Relaxed structures: CdBr2 on BiTeBr

In the stack, the two sheets are strained by up to about 3% to share a cell.

The stack (Bi12Br38Cd13Te12), relaxed in r2SCAN+rVV10:
75
Lattice="14.5977 0 0 7.2989 12.642 0 0 0 24.1956" pbc="T T F"
Te 4.866 -0.001 6.968
Te 12.166 0 6.968
Te 1.216 2.107 6.968
Te 8.516 2.106 6.967
Te 4.864 4.214 6.967
Te 12.165 4.216 6.967
Te 8.515 6.322 6.968
Te 15.814 6.321 6.967
Te 4.865 8.427 6.968
Te 12.165 8.429 6.967
Te 8.515 10.535 6.969
Te 15.815 10.534 6.967
Bi 7.298 -0.001 8.749
Bi 3.648 2.107 8.75
Bi 10.949 2.106 8.747
Bi 7.299 4.215 8.745
Bi 10.95 6.321 8.75
Bi 0 0 8.753
Bi 14.598 4.214 8.752
Bi 3.649 6.322 8.752
Bi 7.299 8.429 8.751
Bi 14.598 8.428 8.753
Bi 10.948 10.535 8.752
Bi 18.247 10.534 8.751
Br 9.745 0.003 10.603
Br 6.085 2.097 10.594
Br 13.385 2.115 10.616
Br 2.43 4.207 10.619
Br 9.729 4.221 10.589
Br 6.072 6.317 10.604
Br 13.38 6.328 10.62
Br 9.723 8.433 10.616
Br 17.031 8.427 10.624
Br 6.082 10.536 10.623
Br 13.386 10.531 10.619
Br 9.734 12.637 10.623
Br 12.657 0.81 14.073
Br 1.992 1.795 14.067
Br 5.922 2.774 14.096
Br 9.857 3.726 14.1
Br 13.787 4.702 14.07
Br 17.719 5.688 14.07
Br 7.059 6.657 14.086
Br 10.986 7.621 14.074
Br 14.905 8.597 14.064
Br 18.837 9.57 14.067
Br 8.174 10.543 14.064
Br 12.094 11.521 14.071
Br 16.019 12.486 14.086
Cd 0.31 0.169 15.613
Cd 4.237 1.142 15.617
Cd 8.171 2.114 15.623
Cd 12.103 3.087 15.618
Cd 16.031 4.058 15.613
Cd 5.363 5.033 15.619
Cd 9.293 6.006 15.617
Cd 13.224 6.978 15.614
Cd 17.154 7.951 15.611
Cd 6.486 8.923 15.615
Cd 10.415 9.895 15.614
Cd 14.345 10.866 15.614
Cd 18.276 11.839 15.616
Br 6.486 0.495 17.166
Br 10.417 1.465 17.167
Br 14.347 2.438 17.164
Br 3.677 3.412 17.166
Br 7.609 4.384 17.168
Br 11.54 5.358 17.165
Br 15.468 6.328 17.163
Br 4.802 7.302 17.164
Br 8.732 8.276 17.165
Br 12.662 9.248 17.164
Br 16.593 10.218 17.164
Br 20.523 11.189 17.164
Br 9.854 12.164 17.165
